Relaxed surfaces of Ba6Mg23Si (Fm-3m)

Miller indices refer to the conventional cell with roughly a = 15.3 Å. A slab's termination, or an adsorbate's site, needn't be the most stable one. Unless it was free, the lattice is the bulk crystal's, which may come from another functional.

A (100) slab (12 Ba, 46 Mg and 2 Si atoms), relaxed in r2SCAN with the first 25 atoms held:
60
Lattice="10.8274 0 0 0 10.8274 0 0 0 29.2241" pbc="T T F"
Mg 2.707 2.707 11.728
Mg 8.121 2.707 11.728
Mg 2.707 8.121 11.728
Mg 8.121 8.121 11.728
Ba 0 0 12.351
Mg 3.859 0 12.827
Mg 6.968 0 12.827
Mg 0 3.859 12.827
Mg 0 6.968 12.827
Mg 5.414 2.743 13.668
Mg 2.743 5.414 13.668
Mg 8.084 5.414 13.668
Mg 5.414 8.084 13.668
Si 0 0 15.556
Mg 5.414 0 15.556
Ba 2.266 2.266 15.556
Ba 8.561 2.266 15.556
Mg 0 5.414 15.556
Mg 5.414 5.414 15.556
Ba 2.266 8.561 15.556
Ba 8.561 8.561 15.556
Mg 5.414 2.743 17.444
Mg 2.743 5.414 17.444
Mg 8.084 5.414 17.444
Mg 5.414 8.084 17.444
Ba 3.13 3.13 7.731
Ba 7.697 3.13 7.731
Si 5.414 5.414 7.732
Ba 3.13 7.697 7.731
Ba 7.697 7.697 7.731
Mg 5.414 0 8.151
Mg 0 5.414 8.151
Mg 0 0 8.569
Mg 2.759 0 9.907
Mg 8.068 0 9.907
Mg 0 2.759 9.907
Mg 0 8.068 9.907
Mg 5.414 1.635 10.651
Mg 1.635 5.414 10.651
Mg 9.192 5.414 10.651
Mg 5.414 9.192 10.651
Ba 5.414 5.414 10.974
Mg 3.844 0 18.224
Mg 6.983 0 18.224
Mg 0 3.844 18.224
Mg 0 6.983 18.224
Ba 0 0 18.577
Mg 2.753 2.753 19.418
Mg 8.075 2.753 19.418
Mg 2.753 8.075 19.418
Mg 8.075 8.075 19.418
Ba 5.414 5.414 20.098
Mg 5.414 1.549 20.443
Mg 1.549 5.414 20.443
Mg 9.278 5.414 20.443
Mg 5.414 9.278 20.443
Mg 2.492 0 21.022
Mg 8.336 0 21.022
Mg 0 2.492 21.022
Mg 0 8.336 21.022

A (100) slab (12 Ba, 46 Mg and 2 Si atoms), relaxed in r2SCAN with the first 26 atoms held:
60
Lattice="10.8274 0 0 0 10.8274 0 0 0 31.1123" pbc="T T F"
Si 0 0 13.668
Mg 5.414 0 13.668
Ba 2.266 2.266 13.668
Ba 8.561 2.266 13.668
Mg 0 5.414 13.668
Mg 5.414 5.414 13.668
Ba 2.266 8.561 13.668
Ba 8.561 8.561 13.668
Mg 5.414 2.743 15.556
Mg 2.743 5.414 15.556
Mg 8.084 5.414 15.556
Mg 5.414 8.084 15.556
Mg 3.859 0 16.397
Mg 6.968 0 16.397
Mg 0 3.859 16.397
Mg 0 6.968 16.397
Ba 0 0 16.873
Mg 2.707 2.707 17.496
Mg 8.121 2.707 17.496
Mg 2.707 8.121 17.496
Mg 8.121 8.121 17.496
Ba 5.414 5.414 18.119
Mg 5.414 1.554 18.595
Mg 1.554 5.414 18.595
Mg 9.273 5.414 18.595
Mg 5.414 9.273 18.595
Mg 10.593 8.041 8.22
Mg 8.041 10.593 8.22
Mg 5.43 1.544 8.808
Mg 1.544 5.43 8.808
Mg 9.222 5.344 8.876
Mg 5.344 9.222 8.876
Ba 5.409 5.409 9.102
Mg 8.061 2.696 9.825
Mg 2.696 8.061 9.825
Mg 2.859 2.859 9.933
Mg 8.02 8.02 9.913
Ba 0.119 0.119 10.435
Mg 3.85 0.028 10.984
Mg 0.028 3.85 10.984
Mg 10.824 7.019 11.059
Mg 7.019 10.824 11.059
Mg 5.441 2.777 11.805
Mg 2.777 5.441 11.805
Mg 8.027 5.388 11.8
Mg 5.388 8.027 11.8
Mg 2.702 0.027 19.337
Mg 0.027 2.702 19.337
Mg 8.031 0.049 19.351
Mg 0.049 8.031 19.351
Mg 10.709 10.709 20.822
Mg 5.304 0.044 21.2
Mg 0.044 5.304 21.2
Si 5.664 5.664 21.325
Ba 3.439 3.439 21.374
Ba 7.663 3.178 21.483
Ba 3.178 7.663 21.483
Ba 7.879 7.879 21.57
Mg 2.416 0.257 22.474
Mg 0.257 2.416 22.474

A (111) slab (12 Ba, 46 Mg and 2 Si atoms), relaxed in r2SCAN with the first 24 atoms held:
60
Lattice="10.8274 0 0 -5.4137 9.3768 0 0 0 32.0015" pbc="T T F"
Mg 0 3.168 13.081
Mg -2.67 7.793 13.081
Mg 2.67 7.793 13.081
Mg 0 0 13.864
Mg 2.707 1.563 14.171
Mg 8.121 1.563 14.171
Mg 0 6.251 14.171
Mg 5.414 6.251 14.171
Mg 5.414 3.126 14.477
Mg -2.67 4.709 15.261
Mg 2.67 4.709 15.261
Mg 0 9.335 15.261
Ba 0 2.617 16.741
Ba -3.147 8.068 16.741
Ba 3.147 8.068 16.741
Mg 3.859 2.228 17.015
Mg 6.968 2.228 17.015
Mg 5.414 4.92 17.015
Mg 0 6.251 17.441
Si 0 0 18.591
Mg 5.414 0 18.591
Mg -2.707 4.688 18.591
Mg 2.707 4.688 18.591
Mg 5.414 3.126 19.741
Ba 3.015 1.74 7.762
Ba 7.813 1.74 7.762
Ba 5.414 5.896 7.762
Mg -1.543 5.36 8.313
Mg 1.543 5.36 8.313
Mg 0 8.033 8.313
Mg 0 0 8.974
Si 5.414 3.126 9.222
Mg 0 3.121 9.816
Mg -2.711 7.816 9.816
Mg 2.711 7.816 9.816
Mg 0 6.251 11.067
Mg 1.602 0.925 11.383
Mg 9.225 0.925 11.383
Mg 5.414 7.527 11.383
Ba 5.414 0.596 11.492
Ba 3.223 4.39 11.492
Ba 7.604 4.39 11.492
Mg 0 4.464 20.212
Mg -1.548 7.145 20.212
Mg 1.548 7.145 20.212
Ba 2.279 1.316 20.433
Ba 8.548 1.316 20.433
Ba 5.414 6.745 20.433
Mg 5.414 0.003 22.127
Mg 2.709 4.687 22.127
Mg 8.118 4.687 22.127
Mg 5.414 3.126 22.692
Mg 0 6.251 22.811
Mg 0 3.118 23.013
Mg -2.714 7.818 23.013
Mg 2.714 7.818 23.013
Mg 0 0 23.345
Mg 2.845 1.643 23.721
Mg 7.982 1.643 23.721
Mg 5.414 6.091 23.721

A (331) slab (18 Ba, 69 Mg and 3 Si atoms), relaxed in r2SCAN with the first 34 atoms held:
90
Lattice="10.8274 0 0 5.4137 23.5978 0 0 0 27.1035" pbc="T T F"
Si 5.414 1.242 11.795
Mg 10.827 1.242 11.795
Mg 8.121 13.041 11.795
Mg 13.534 13.041 11.795
Mg 10.827 6.394 12.178
Mg 5.414 11.144 12.205
Mg 6.968 22.184 12.421
Mg 14.687 22.184 12.421
Ba 10.827 21.72 12.531
Mg 5.414 14.375 12.665
Mg 5.414 7.469 13.071
Ba 2.266 9.416 13.102
Ba 8.561 9.416 13.102
Mg 8.157 19.226 13.119
Mg 13.498 19.226 13.119
Mg 2.707 5.589 13.552
Mg 8.121 5.589 13.552
Mg 5.414 17.388 13.552
Mg 10.827 17.388 13.552
Ba 3.147 1.762 14.001
Ba 7.68 1.762 14.001
Mg 10.827 3.709 14.032
Mg 8.157 15.55 13.985
Mg 13.498 15.55 13.985
Mg 5.414 20.401 14.438
Ba 10.827 13.056 14.573
Mg 3.859 12.592 14.682
Mg 6.968 12.592 14.682
Mg 10.827 0.034 14.899
Mg 5.414 4.784 14.926
Mg 5.414 9.936 15.308
Si 10.827 9.936 15.308
Mg 8.121 21.735 15.308
Mg 13.534 21.735 15.308
Mg 11.217 10.906 8.078
Ba 5.816 12.057 8.202
Mg 8.467 4.464 8.471
Mg 10.819 2.454 9.024
Mg 12.993 13.242 8.972
Mg 9.5 13.376 9.023
Mg 11.148 5.633 9.149
Ba 3.159 0.636 9.612
Ba 7.664 0.71 9.56
Mg 2.925 10.231 9.714
Mg 8.517 10.288 9.71
Mg 5.392 22.346 9.759
Mg 11.026 8.569 9.979
Si 4.585 14.138 10.126
Mg 8.028 20.416 10.188
Mg 13.436 20.499 10.209
Mg 5.632 8.713 10.317
Ba 7.358 16.419 10.269
Mg 8.305 6.955 10.368
Ba 13.695 16.771 10.419
Mg 2.807 6.973 10.591
Mg 10.591 18.629 10.764
Ba 5.475 4.408 10.967
Mg 10.998 11.654 11.032
Mg 1.684 3.857 11.218
Mg 9.271 3.898 11.29
Mg 10.702 14.971 11.423
Mg 5.346 19.603 11.402
Mg 10.826 19.907 15.612
Mg 5.422 15.171 15.688
Mg 3.825 7.28 15.809
Mg 7.061 7.306 15.891
Ba 10.831 6.763 16.141
Mg 10.835 23.098 16.077
Mg 8.138 4.154 16.546
Mg 10.82 16.13 16.532
Ba 7.764 18.097 16.627
Ba 13.893 18.096 16.604
Mg 2.78 4.218 16.689
Mg 10.872 2.399 16.812
Mg 8.105 14.315 16.946
Mg 13.555 14.339 16.91
Mg 5.444 2.558 17.102
Mg 2.804 0.834 17.432
Mg 8.08 0.809 17.413
Mg 5.415 12.472 17.362
Ba 8.55 10.514 17.506
Ba 13.076 10.5 17.559
Mg 5.648 5.504 17.948
Mg 5.378 8.692 18.075
Mg 9.23 21.36 18.147
Mg 12.461 21.347 18.153
Ba 5.435 22.096 18.176
Mg 10.838 18.773 18.513
Mg 2.991 6.719 18.616
Mg 5.459 0.243 19.045

A (311) slab (18 Ba, 69 Mg and 3 Si atoms), relaxed in r2SCAN with the first 37 atoms held:
90
Lattice="10.8274 0 0 -5.4137 17.9553 0 0 0 29.794" pbc="T T F"
Ba -3.147 12.641 12.517
Ba 3.147 12.641 12.517
Mg 0 1.39 12.66
Mg 5.414 0.022 12.945
Mg -2.67 8.989 12.883
Mg 2.67 8.989 12.883
Mg 5.414 7.224 12.981
Mg 2.707 5.713 13.483
Mg 8.121 5.713 13.483
Mg 0 14.691 13.483
Si 5.414 14.691 13.483
Mg 0 4.202 13.986
Mg 0 11.404 14.021
Mg 2.743 2.437 14.084
Mg 8.084 2.437 14.084
Mg 5.414 10.036 14.306
Ba -3.147 16.741 14.45
Ba 3.147 16.741 14.45
Mg 5.414 4.853 15.222
Ba 0 7.896 15.201
Mg 3.859 7.693 15.632
Mg 6.968 7.693 15.632
Mg 0 1.632 15.792
Mg 5.414 1.632 15.792
Mg -2.707 10.61 15.792
Mg 2.707 10.61 15.792
Mg -1.554 13.527 15.952
Mg 1.554 13.527 15.952
Ba 5.414 13.324 16.382
Mg 0 16.367 16.361
Ba 2.266 4.479 17.134
Ba 8.561 4.479 17.134
Mg 0 11.184 17.277
Mg 2.743 0.827 17.5
Mg 8.084 0.827 17.5
Mg 5.414 9.816 17.562
Mg 5.414 17.018 17.597
Ba 7.761 2.838 7.749
Ba 3.065 2.842 7.751
Mg 0.002 15.365 8.338
Mg -2.647 17.081 8.531
Mg 2.652 17.077 8.533
Si 5.415 4.703 8.605
Mg -0.005 8.416 8.919
Mg -2.606 13.791 8.947
Mg 2.61 13.791 8.949
Mg -0.001 4.944 9.035
Mg 5.411 12.174 9.372
Mg 0 1.504 9.51
Ba 3.242 6.892 9.626
Ba 7.579 6.893 9.621
Mg 5.415 0.322 9.673
Mg -2.429 10.627 9.699
Mg 2.428 10.63 9.7
Mg 0.003 12.886 10.507
Ba 5.417 15.922 10.562
Mg -1.517 15.808 11.069
Mg 1.522 15.807 11.071
Mg 2.72 0.834 11.178
Mg 8.109 0.834 11.176
Mg 5.413 9.726 11.198
Mg 1.592 3.733 11.323
Mg 9.233 3.733 11.32
Mg 0 9.815 11.548
Ba 5.413 3.581 11.644
Mg -0.004 6.566 11.771
Mg 5.413 6.509 18.005
Mg -2.692 15.58 18.124
Mg 2.694 15.578 18.124
Mg 5.416 3.151 18.492
Mg 0.002 14.158 18.53
Si -0.004 6.432 18.563
Mg -2.735 12.465 18.724
Mg 2.732 12.46 18.719
Mg -0.001 1.954 18.915
Ba -2.199 8.705 19.172
Ba 2.199 8.703 19.171
Mg 5.419 14.639 19.655
Ba 0.001 17.629 19.944
Mg 5.412 11.404 20.008
Mg -0.001 11.768 20.23
Mg -3.847 17.535 20.221
Mg 3.85 17.534 20.221
Mg 2.806 2.404 20.26
Mg 8.023 2.403 20.26
Mg 3.826 5.404 20.433
Mg 7.004 5.403 20.429
Mg 5.412 8.152 20.598
Ba 0.002 4.884 21.258
Mg 5.413 3.065 21.668
